Relaxed structures from a DFT study of As on Ga's site at the Ga core of the Frank partial of vacancy type in GaAs (F-43m)

They can include metastable forms and reference structures, such as a clean host or a free molecule. Learned potentials proposed many of the starting structures, and made any amorphous part.

The defect in the dipole's cell (As309Ga307, charge +1), relaxed in r2SCAN:
616
Lattice="21.3215 -21.2769 -1.8854 20.0624 21.2769 1.9412 0 0 16.0337" pbc="T T T"
Ga 26.296 -11.026 0.025
As 26.303 -8.562 0.025
Ga 21.702 -7.751 0.047
Ga 28.555 -7.584 -0.002
As 33.083 -7.472 0.022
Ga 7.864 -6.64 0.05
As 21.702 -5.307 0.042
As 28.5 -5.153 -0.027
Ga 23.996 -4.527 0.01
As 7.913 -4.171 0.037
Ga 10.276 -3.618 -0.029
Ga 3.355 -2.956 0.037
As 24.074 -2.096 -0.023
As 3.5 -0.471 0.048
As 19.113 -18.341 0.103
Ga 21.5 -17.577 0.102
As 21.589 -15.113 0.078
Ga 23.946 -14.332 0.062
Ga 16.964 -14.086 0.086
As 23.976 -11.867 0.05
As 17.009 -11.625 0.076
Ga 19.355 -10.943 0.068
Ga 12.432 -10.403 0.085
As 19.381 -8.495 0.063
As 12.445 -7.948 0.095
Ga 14.815 -7.39 0.063
Ga 35.282 -6.268 0.059
As 14.845 -4.958 0.062
Ga 17.192 -4.328 0.066
Ga 30.573 -3.894 0.115
As 35.291 -3.74 0.06
Ga 37.649 -2.852 0.066
As 17.245 -1.91 0.089
Ga 19.562 -1.174 0.065
Ga 12.698 -0.596 0.093
As 37.723 -0.356 0.061
As 30.511 0.498 0.136
Ga 14.956 2.117 0.215
As 12.601 1.736 0.866
As 29.891 -1.672 1.118
Ga 9.473 7.572 1.788
As 27.517 -1.977 1.853
As 7.361 6.187 1.94
As 14.096 7.654 1.924
As 9.532 10.032 1.878
Ga 11.692 11.319 1.904
Ga 27.461 -14.286 2.035
As 27.474 -11.781 2.039
Ga 29.682 -10.616 2.015
As 22.84 -8.586 2.049
As 29.755 -8.15 2.032
Ga 25.148 -7.77 2.031
Ga 31.925 -6.864 2.05
As 25.121 -5.319 2.022
Ga 27.38 -4.427 1.984
As 4.506 -3.836 2.039
Ga 6.893 -3.166 2.039
Ga 23.029 -1.251 2.029
As 7.173 -0.653 2.026
Ga 4.814 0.319 2.026
As 22.988 1.176 2.037
Ga 25.296 1.938 2.023
As 4.971 2.82 2.015
Ga 7.376 3.609 2.02
As 32.195 3.577 2.03
Ga 34.584 4.067 2.038
As 25.31 4.348 2.021
As 18.539 4.523 2.042
Ga 27.658 4.912 2.029
Ga 20.828 5.302 2.023
As 34.671 6.545 2.025
As 27.728 7.349 2.012
As 20.848 7.741 1.994
Ga 30.104 7.866 2.021
Ga 23.163 8.477 1.999
Ga 16.341 8.583 1.964
As 30.124 10.323 2.008
As 23.189 10.921 1.987
As 16.311 11.025 1.955
Ga 25.529 11.601 1.995
Ga 18.616 11.866 1.969
As 25.563 14.049 1.984
As 18.641 14.321 1.963
Ga 20.98 15.104 1.973
As 21.048 17.564 1.967
As 22.684 -18.405 2.11
Ga 17.948 -17.487 2.107
As 25.121 -15.144 2.07
As 18.071 -15.007 2.09
Ga 20.431 -14.275 2.084
As 20.484 -11.812 2.071
As 13.552 -11.327 2.08
Ga 22.819 -11.044 2.057
Ga 15.906 -10.71 2.08
As 15.925 -8.261 2.078
As 8.958 -7.566 2.062
Ga 18.275 -7.619 2.068
Ga 11.308 -6.962 2.069
As 18.297 -5.182 2.07
As 11.322 -4.479 2.073
Ga 20.613 -4.449 2.053
As 31.945 -4.38 2.081
Ga 13.732 -4.114 2.067
Ga 34.073 -2.956 2.063
As 20.711 -2.015 2.054
As 13.703 -1.719 2.073
Ga 16.08 -1.076 2.077
As 34.075 -0.294 2.06
Ga 38.961 0.456 2.064
Ga 31.951 1.131 2.055
As 16.257 1.316 2.09
Ga 18.525 2.093 2.057
Ga 13.995 5.261 2.127
As 11.57 4.746 2.538
As 12.744 1.499 3.383
Ga 30.18 -1.629 3.601
As 10.852 6.884 3.663
Ga 12.901 8.277 3.906
As 12.894 10.71 3.925
Ga 26.281 -11.025 4.044
As 26.291 -8.56 4.042
Ga 28.519 -7.535 4.027
As 28.474 -5.12 4.035
Ga 24.026 -4.52 4.046
Ga 3.356 -2.959 4.035
As 24.201 -2.09 4.021
Ga 19.565 -1.168 4.04
As 3.505 -0.476 4.006
Ga 1.168 0.398 4.004
As 26.426 1.154 4.033
Ga 21.864 2.016 4.043
Ga 15.04 2.113 4.024
As 8.554 2.614 4.048
As 35.627 3.057 4.05
Ga 3.752 3.654 4.001
As 21.918 4.45 4.033
Ga 24.228 5.184 4.04
Ga 17.433 5.347 4.043
As 31.217 6.957 4.036
Ga 33.586 7.491 4.033
As 24.275 7.616 4.003
As 17.441 7.78 3.988
Ga 26.615 8.27 3.994
Ga 19.738 8.586 3.998
As 26.643 10.705 3.993
As 19.751 11.034 3.98
Ga 29.016 11.251 4.009
Ga 15.134 11.768 3.957
Ga 22.077 11.796 3.988
As 15.154 14.246 3.952
As 22.122 14.252 3.979
Ga 24.474 14.968 3.989
Ga 17.471 15.129 3.964
As 17.508 17.598 3.96
Ga 19.877 18.4 3.966
As 19.976 20.877 3.957
As 19.114 -18.341 4.115
Ga 21.501 -17.581 4.115
As 21.588 -15.116 4.092
Ga 23.943 -14.336 4.078
Ga 16.957 -14.098 4.092
As 23.968 -11.869 4.064
As 17.009 -11.633 4.081
Ga 19.356 -10.944 4.076
Ga 12.439 -10.389 4.069
As 19.388 -8.493 4.07
As 12.448 -7.934 4.051
Ga 21.713 -7.746 4.058
As 33.093 -7.497 4.068
Ga 14.815 -7.368 4.088
Ga 7.857 -6.637 4.066
Ga 35.284 -6.272 4.069
As 21.724 -5.299 4.053
As 14.837 -4.932 4.094
Ga 17.19 -4.323 4.073
As 7.898 -4.164 4.068
Ga 30.589 -3.933 4.091
As 35.293 -3.74 4.069
Ga 37.649 -2.848 4.076
As 17.248 -1.905 4.059
Ga 26.52 -1.22 4.09
Ga 12.701 -0.786 4.13
As 37.72 -0.351 4.066
Ga 8.244 0.112 4.15
Ga 35.374 0.521 4.052
As 30.655 0.632 4.075
As 19.563 1.263 4.085
As 28.758 4.115 4.056
As 15.172 4.505 4.087
Ga 31.142 4.504 4.069
Ga 10.265 -3.642 4.178
Ga 11.027 3.091 4.251
As 10.348 -1.224 4.814
Ga 28.62 1.827 4.832
Ga 9.559 7.327 5.786
As 9.598 9.878 5.831
As 7.349 6.149 5.902
As 13.997 7.525 5.941
Ga 11.696 11.289 5.938
Ga 27.495 -14.308 6.048
As 27.489 -11.799 6.036
Ga 29.714 -10.661 5.953
As 29.769 -8.18 6.001
Ga 25.146 -7.761 6.05
As 4.469 -3.851 6.048
As 20.676 -2.024 6.043
Ga 23 -1.264 6.017
Ga 4.666 0.34 6.036
As 22.957 1.165 6.036
Ga 25.242 1.902 6.037
As 4.953 2.822 6.004
Ga 7.376 3.601 6.02
As 25.35 4.335 6.026
Ga 27.68 5.056 6.033
Ga 20.811 5.293 6.037
As 34.662 6.524 6.039
As 27.715 7.455 6.02
As 20.859 7.734 5.998
Ga 30.109 7.891 6.033
Ga 16.252 8.516 5.982
Ga 23.172 8.479 6.003
As 30.132 10.342 6.019
As 23.19 10.92 5.993
As 16.286 10.978 5.967
Ga 25.534 11.582 6.003
Ga 18.594 11.843 5.979
As 25.562 14.036 5.997
As 18.63 14.306 5.971
Ga 20.972 15.096 5.979
As 21.046 17.558 5.971
As 22.695 -18.405 6.123
Ga 17.943 -17.489 6.116
As 25.139 -15.146 6.079
As 18.064 -15.009 6.1
Ga 20.424 -14.277 6.093
As 20.479 -11.813 6.081
As 13.537 -11.315 6.086
Ga 22.813 -11.043 6.068
Ga 15.901 -10.73 6.085
As 22.839 -8.586 6.063
As 15.924 -8.284 6.079
As 8.971 -7.574 6.069
Ga 18.271 -7.627 6.075
Ga 11.357 -7.092 6.082
Ga 31.9 -6.807 6.058
As 25.14 -5.314 6.054
As 18.291 -5.192 6.073
As 11.407 -4.664 6.086
Ga 20.607 -4.457 6.056
Ga 27.387 -4.365 6.079
As 31.909 -4.297 6.09
Ga 13.742 -4.009 6.099
Ga 6.834 -3.166 6.069
Ga 34.082 -2.956 6.074
As 27.711 -1.96 6.13
As 13.85 -1.566 6.135
Ga 16.198 -1.032 6.075
As 6.923 -0.636 6.088
As 34.154 -0.333 6.073
Ga 38.969 0.455 6.072
Ga 31.995 0.917 6.106
As 16.054 1.371 6.129
Ga 18.387 2.109 6.071
As 32.178 3.447 6.067
Ga 34.55 4.04 6.056
As 18.509 4.535 6.066
Ga 13.899 5.076 6.073
As 12.108 3.435 6.384
As 10.379 -1.188 7.341
Ga 28.613 1.808 7.306
As 10.706 6.862 7.843
Ga 12.835 8.192 7.943
As 12.884 10.651 7.948
Ga 26.288 -11.039 8.045
As 26.291 -8.582 8.047
Ga 28.539 -7.617 8.028
As 28.524 -5.214 8.04
Ga 10.276 -3.617 7.987
Ga 29.53 -1.703 7.984
Ga 26.318 -1.272 8.023
Ga 8.333 0.209 7.966
Ga 1.164 0.399 8.044
As 26.391 1.122 8.036
As 19.568 1.258 8.04
Ga 21.869 2.014 8.04
As 8.586 2.823 8.047
Ga 3.772 3.654 8.01
As 28.737 4.112 8.023
As 21.925 4.449 8.032
Ga 24.231 5.188 8.01
As 31.211 6.943 8.036
Ga 33.575 7.495 8.038
As 24.271 7.619 8.013
As 17.449 7.78 7.983
Ga 26.613 8.269 8.041
Ga 19.743 8.584 7.992
As 26.639 10.703 8.02
As 19.75 11.031 7.985
Ga 29.011 11.247 8.022
Ga 15.116 11.753 7.964
Ga 22.074 11.792 7.994
As 15.149 14.239 7.963
As 22.111 14.246 7.987
Ga 24.46 14.957 7.994
Ga 17.469 15.127 7.973
As 17.511 17.599 7.968
Ga 19.883 18.402 7.974
As 20.001 20.88 7.965
As 19.11 -18.344 8.122
Ga 21.496 -17.58 8.12
As 21.585 -15.117 8.096
Ga 23.942 -14.338 8.08
Ga 16.947 -14.106 8.103
As 23.97 -11.875 8.068
As 16.999 -11.641 8.093
Ga 19.346 -10.954 8.085
Ga 12.43 -10.407 8.103
As 19.374 -8.504 8.08
As 12.443 -7.951 8.111
Ga 21.697 -7.759 8.068
As 33.08 -7.467 8.067
Ga 14.813 -7.393 8.078
Ga 7.864 -6.639 8.066
Ga 35.281 -6.266 8.079
As 21.697 -5.316 8.065
As 14.841 -4.96 8.076
Ga 23.994 -4.54 8.055
Ga 17.188 -4.33 8.077
As 7.913 -4.17 8.053
Ga 30.564 -3.87 8.081
As 35.291 -3.738 8.084
Ga 3.354 -2.956 8.054
Ga 37.648 -2.852 8.085
As 24.048 -2.11 8.056
As 17.235 -1.911 8.088
Ga 19.549 -1.173 8.054
Ga 12.697 -0.594 8.105
As 3.499 -0.471 8.065
As 37.725 -0.356 8.081
As 30.544 0.489 8.055
Ga 35.38 0.512 8.083
As 35.627 3.045 8.058
As 15.111 4.524 8.118
Ga 31.126 4.485 8.05
Ga 17.388 5.35 8.076
Ga 14.952 2.119 8.228
Ga 10.729 4.356 8.162
As 12.598 1.737 8.882
Ga 9.473 7.571 9.801
As 14.096 7.655 9.95
As 9.533 10.031 9.888
Ga 11.69 11.323 9.938
Ga 29.69 -10.628 10.031
As 29.767 -8.169 10.046
As 25.15 -5.314 10.049
Ga 27.411 -4.373 10.029
As 27.716 -1.945 10.023
Ga 22.921 -1.243 10.033
As 7.174 -0.652 10.043
Ga 4.815 0.318 10.043
As 22.981 1.183 10.049
Ga 25.298 1.949 10.04
As 4.971 2.82 10.031
Ga 7.377 3.608 10.036
As 25.298 4.358 10.036
Ga 27.646 4.916 10.045
Ga 20.827 5.303 10.035
As 7.362 6.186 9.955
As 34.651 6.512 10.042
As 27.725 7.352 10.031
As 20.846 7.742 10.008
Ga 30.105 7.856 10.044
Ga 23.161 8.481 10.012
Ga 16.341 8.583 9.983
As 30.123 10.316 10.028
As 23.188 10.924 10.002
As 16.31 11.024 9.974
Ga 25.528 11.601 10.013
Ga 18.616 11.866 9.987
As 25.563 14.049 10.001
As 18.639 14.321 9.981
Ga 20.979 15.104 9.99
As 21.047 17.564 9.985
As 22.685 -18.408 10.127
Ga 17.939 -17.494 10.124
As 25.121 -15.147 10.086
As 18.062 -15.016 10.107
Ga 20.424 -14.281 10.101
Ga 27.461 -14.29 10.052
As 20.478 -11.818 10.088
As 27.476 -11.788 10.056
As 13.541 -11.347 10.096
Ga 22.815 -11.047 10.073
Ga 15.895 -10.726 10.097
As 22.839 -8.59 10.068
As 15.914 -8.274 10.094
Ga 25.148 -7.763 10.051
As 8.956 -7.566 10.078
Ga 18.263 -7.631 10.084
Ga 11.307 -6.964 10.085
Ga 31.896 -6.788 10.068
As 18.279 -5.194 10.084
As 11.321 -4.48 10.089
Ga 20.592 -4.459 10.067
As 31.901 -4.278 10.077
Ga 13.73 -4.115 10.082
As 4.506 -3.836 10.056
Ga 6.894 -3.166 10.056
Ga 34.064 -2.938 10.079
As 20.632 -2.022 10.06
As 13.697 -1.72 10.085
Ga 16.074 -1.077 10.084
As 34.075 -0.312 10.073
Ga 38.959 0.453 10.083
Ga 31.876 0.972 10.071
As 16.254 1.314 10.101
Ga 18.521 2.092 10.066
As 32.157 3.46 10.063
Ga 34.541 4.024 10.058
As 18.538 4.522 10.055
Ga 13.996 5.261 10.148
As 11.57 4.749 10.556
As 12.745 1.499 11.4
As 10.85 6.888 11.681
Ga 12.898 8.282 11.931
Ga 28.514 -7.588 12.035
As 28.508 -5.196 12.03
Ga 23.988 -4.544 12.042
Ga 30.543 -3.846 12.048
As 24.019 -2.114 12.015
Ga 26.288 -1.29 12.015
As 3.506 -0.476 12.023
Ga 1.168 0.396 12.021
As 26.384 1.109 12.04
Ga 15.042 2.108 12.04
Ga 3.752 3.652 12.017
As 21.911 4.455 12.048
Ga 33.57 7.466 12.049
As 24.27 7.626 12.018
As 17.443 7.777 12.005
Ga 26.614 8.267 12.014
Ga 19.739 8.585 12.015
As 12.89 10.718 11.956
As 26.642 10.704 12.011
As 19.752 11.033 11.997
Ga 29.015 11.252 12.024
Ga 15.133 11.771 11.976
Ga 22.077 11.796 12.005
As 15.15 14.249 11.973
As 22.122 14.252 11.996
Ga 24.475 14.968 12.007
Ga 17.469 15.128 11.983
As 17.506 17.597 11.979
Ga 19.875 18.399 11.984
As 19.975 20.876 11.976
As 19.113 -18.344 12.129
Ga 21.499 -17.584 12.131
As 21.584 -15.121 12.107
Ga 23.939 -14.343 12.094
Ga 16.939 -14.12 12.109
As 23.962 -11.878 12.08
As 16.994 -11.652 12.098
Ga 19.343 -10.96 12.092
Ga 26.275 -11.04 12.058
Ga 12.436 -10.396 12.084
As 26.281 -8.582 12.057
As 19.371 -8.51 12.087
As 12.443 -7.941 12.067
Ga 21.695 -7.764 12.072
Ga 14.81 -7.375 12.103
As 33.066 -7.444 12.087
Ga 7.857 -6.636 12.083
Ga 35.277 -6.262 12.087
As 21.693 -5.322 12.067
As 14.828 -4.937 12.11
Ga 17.18 -4.329 12.09
As 7.899 -4.164 12.085
As 35.282 -3.737 12.085
Ga 3.356 -2.959 12.052
Ga 37.641 -2.851 12.094
As 17.218 -1.909 12.077
Ga 29.476 -1.7 12.092
Ga 19.525 -1.165 12.058
Ga 12.706 -0.786 12.149
As 37.713 -0.355 12.085
As 30.533 0.467 12.079
Ga 35.362 0.513 12.066
As 19.551 1.264 12.098
Ga 21.849 2.022 12.05
As 8.555 2.614 12.065
As 35.616 3.042 12.067
As 28.728 4.089 12.07
Ga 31.117 4.441 12.084
As 15.175 4.501 12.104
Ga 24.219 5.197 12.051
Ga 17.436 5.344 12.06
As 31.207 6.911 12.053
Ga 10.266 -3.642 12.196
Ga 8.246 0.112 12.167
Ga 11.027 3.092 12.268
As 10.351 -1.223 12.833
Ga 28.6 1.788 12.811
Ga 9.559 7.329 13.806
As 27.651 -1.961 13.914
As 7.349 6.149 13.919
As 9.601 9.881 13.853
Ga 29.717 -10.662 13.976
As 29.777 -8.177 14.018
As 25.131 -5.319 14.048
Ga 27.372 -4.364 13.989
Ga 22.924 -1.261 14.028
As 22.929 1.168 14.047
Ga 25.209 1.917 14.013
As 4.954 2.822 14.021
Ga 7.377 3.601 14.037
As 25.336 4.344 14.035
As 27.712 7.441 14.038
As 14 7.519 13.957
As 20.859 7.734 14.017
Ga 30.105 7.883 14.037
Ga 16.254 8.514 13.999
Ga 23.171 8.48 14.024
As 30.128 10.336 14.03
As 23.19 10.921 14.012
As 16.287 10.977 13.983
Ga 11.683 11.325 13.958
Ga 25.534 11.582 14.02
Ga 18.596 11.842 13.996
As 25.562 14.036 14.014
As 18.631 14.305 13.988
Ga 20.973 15.095 13.996
As 21.046 17.558 13.988
As 22.696 -18.405 14.139
Ga 17.946 -17.489 14.13
As 25.139 -15.146 14.095
As 18.064 -15.01 14.116
Ga 20.424 -14.278 14.108
Ga 27.495 -14.308 14.066
As 20.478 -11.815 14.098
As 27.49 -11.799 14.052
As 13.535 -11.318 14.102
Ga 22.812 -11.045 14.084
Ga 15.898 -10.733 14.101
As 22.835 -8.589 14.077
As 15.919 -8.288 14.096
Ga 25.142 -7.765 14.057
As 8.971 -7.575 14.084
Ga 18.265 -7.632 14.091
Ga 11.357 -7.093 14.099
Ga 31.874 -6.74 14.08
As 18.279 -5.198 14.09
As 11.407 -4.665 14.104
Ga 20.592 -4.463 14.071
As 31.854 -4.187 14.097
Ga 13.742 -4.011 14.119
As 4.47 -3.851 14.065
Ga 6.835 -3.166 14.086
Ga 34.079 -2.941 14.092
As 20.622 -2.029 14.064
Ga 16.199 -1.034 14.105
As 6.925 -0.636 14.104
As 34.143 -0.345 14.093
Ga 4.667 0.339 14.053
Ga 38.967 0.452 14.087
Ga 31.919 0.783 14.09
As 16.054 1.368 14.149
Ga 18.387 2.108 14.092
As 32.136 3.358 14.091
Ga 34.515 3.995 14.075
As 18.51 4.534 14.086
Ga 27.674 5.038 14.054
Ga 13.901 5.071 14.09
Ga 20.811 5.292 14.057
As 34.639 6.49 14.055
As 13.851 -1.567 14.159
As 12.107 3.434 14.402
Ga 28.569 1.784 15.287
As 10.379 -1.189 15.361
Ga 26.335 -1.229 15.86
As 10.705 6.863 15.862
Ga 8.333 0.208 15.984
As 26.351 1.146 16.017
Ga 3.772 3.654 16.027
As 28.739 4.084 16.041
Ga 31.119 4.499 16.041
Ga 24.231 5.184 16.031
As 31.206 6.951 16.041
Ga 33.573 7.492 16.049
As 24.272 7.616 16.033
As 17.45 7.779 16
Ga 12.835 8.193 15.952
Ga 19.744 8.584 16.011
As 12.884 10.653 15.95
As 26.639 10.7 16.036
As 19.752 11.03 16.003
Ga 29.01 11.246 16.035
Ga 15.117 11.755 15.978
Ga 22.076 11.792 16.013
As 15.149 14.241 15.976
As 22.113 14.246 16.004
Ga 24.461 14.957 16.011
Ga 17.469 15.126 15.988
As 17.511 17.598 15.983
Ga 19.883 18.402 15.99
As 20 20.88 15.981
Ga 1.165 0.399 16.06
Ga 35.378 0.512 16.107
As 19.568 1.257 16.065
Ga 21.867 2.013 16.061
As 8.586 2.823 16.065
As 35.629 3.044 16.075
As 21.925 4.448 16.055
As 15.114 4.521 16.135
Ga 17.39 5.349 16.095
Ga 26.614 8.265 16.057
Ga 10.729 4.357 16.179
